Relaxed structures: Fm-3m LaP(100) on Fm-3m NiO(100)

2 cells of LaP(100) on 2 of NiO(100), with [010] along [01-1]; the film is strained by −2.9% and −3.1% in the plane and +0.6% along its normal. The learned potential PET-MAD placed the film on the substrate, for up to three pairs of terminations. DFT then relaxed up to 6 Å on each side of the interface, with the rest of the substrate held and the rest of the film rigid, and the same atoms of each slab alone.

The interface (16 La, 36 Ni, 36 O and 16 P atoms), relaxed in r2SCAN+rVV10:
104
Lattice="0 5.8625 0 -5.8727 0 0 0 0 56" pbc="T T F"
O -4.407 1.442 7.503
O -1.47 1.442 7.503
Ni -2.939 2.907 7.518
Ni -0.003 2.907 7.518
O -4.407 4.373 7.503
O -1.471 4.373 7.503
Ni -2.939 5.839 7.515
Ni -0.003 5.839 7.515
Ni -4.407 1.441 9.614
Ni -1.471 1.441 9.614
O -2.939 2.906 9.635
O -0.003 2.906 9.635
Ni -4.407 4.372 9.614
Ni -1.471 4.372 9.614
O -2.938 5.838 9.632
O -0.002 5.838 9.632
O -4.405 1.441 11.735
O -1.469 1.441 11.735
Ni -2.937 2.906 11.717
Ni -0.001 2.906 11.717
O -4.406 4.372 11.735
O -1.469 4.372 11.735
Ni -2.938 5.838 11.716
Ni -0.001 5.838 11.716
Ni -4.404 1.44 13.827
Ni -1.468 1.44 13.827
O -2.936 2.906 13.827
O 0 2.906 13.827
Ni -4.404 4.371 13.827
Ni -1.468 4.371 13.827
O -2.936 5.837 13.827
O 0 5.837 13.827
O -4.404 1.445 15.901
O -1.468 1.445 15.901
Ni -2.936 2.911 15.901
Ni 0 2.911 15.901
O -4.404 4.376 15.901
O -1.468 4.376 15.901
Ni -2.936 5.842 15.901
Ni 0 5.842 15.901
Ni -4.404 1.45 17.976
Ni -1.468 1.45 17.976
O -2.936 2.916 17.976
O 0 2.916 17.976
Ni -4.404 4.382 17.976
Ni -1.468 4.382 17.976
O -2.936 5.847 17.976
O 0 5.847 17.976
O -4.403 1.454 20.044
O -1.467 4.385 20.044
O -1.468 1.453 20.08
Ni -5.872 2.919 20.068
Ni -2.936 2.919 20.068
O -4.404 4.384 20.08
Ni -2.936 5.85 20.068
Ni 0 5.851 20.068
Ni -4.403 1.462 22.125
Ni -1.466 4.393 22.125
Ni -1.467 1.459 22.184
O -2.933 2.923 22.157
O 0 2.923 22.157
Ni -4.403 4.39 22.184
O -5.869 5.854 22.157
O -2.937 5.854 22.157
O -4.402 1.466 24.093
O -1.465 4.397 24.093
Ni -5.87 2.928 24.246
Ni -2.935 2.93 24.246
Ni -5.871 5.861 24.246
Ni -2.933 5.859 24.246
O -1.467 1.461 24.369
O -4.403 4.392 24.369
P -4.415 1.443 27.104
La -1.476 1.447 27.085
La -4.413 4.378 27.085
P -1.479 4.375 27.104
La -4.414 1.446 30.172
P -1.477 1.446 30.163
P -4.414 4.378 30.163
La -1.477 4.378 30.172
P -4.414 1.446 33.225
La -1.477 1.446 33.225
La -4.414 4.377 33.225
P -1.477 4.377 33.225
La -4.414 1.446 36.269
P -1.477 1.446 36.269
P -4.414 4.377 36.269
La -1.477 4.377 36.269
P -4.414 1.446 39.313
La -1.477 1.446 39.313
La -4.414 4.377 39.313
P -1.477 4.377 39.313
La -4.414 1.446 42.358
P -1.477 1.446 42.358
P -4.414 4.377 42.358
La -1.477 4.377 42.358
P -4.414 1.453 45.386
La -1.474 1.452 45.351
La -4.411 4.383 45.351
P -1.478 4.384 45.386
La -4.408 1.456 48.318
La -1.471 4.387 48.318
P -1.472 1.457 48.372
P -4.408 4.388 48.372

The strained slab of Fm-3m LaP(100) alone (16 La and 16 P atoms), relaxed in r2SCAN+rVV10:
32
Lattice="0 5.8625 0 -5.8727 0 0 0 0 34.56" pbc="T T F"
P -4.413 1.444 6.655
La -1.476 1.443 6.667
La -4.413 4.375 6.668
P -1.476 4.375 6.655
P -1.476 1.443 9.645
P -4.413 4.374 9.645
La -4.413 1.443 9.658
La -1.476 4.374 9.658
P -4.413 1.442 12.713
La -1.477 1.442 12.713
La -4.413 4.373 12.713
P -1.477 4.373 12.713
La -4.413 1.442 15.758
P -1.477 1.442 15.758
P -4.413 4.373 15.758
La -1.477 4.373 15.758
P -4.413 1.442 18.802
La -1.477 1.442 18.802
La -4.413 4.373 18.802
P -1.477 4.373 18.802
La -4.413 1.442 21.846
P -1.477 1.442 21.846
P -4.413 4.373 21.846
La -1.477 4.373 21.846
La -1.474 1.448 24.84
La -4.41 4.379 24.84
P -4.414 1.449 24.875
P -1.477 4.38 24.875
La -4.407 1.452 27.806
La -1.471 4.383 27.806
P -1.471 1.453 27.86
P -4.408 4.384 27.86
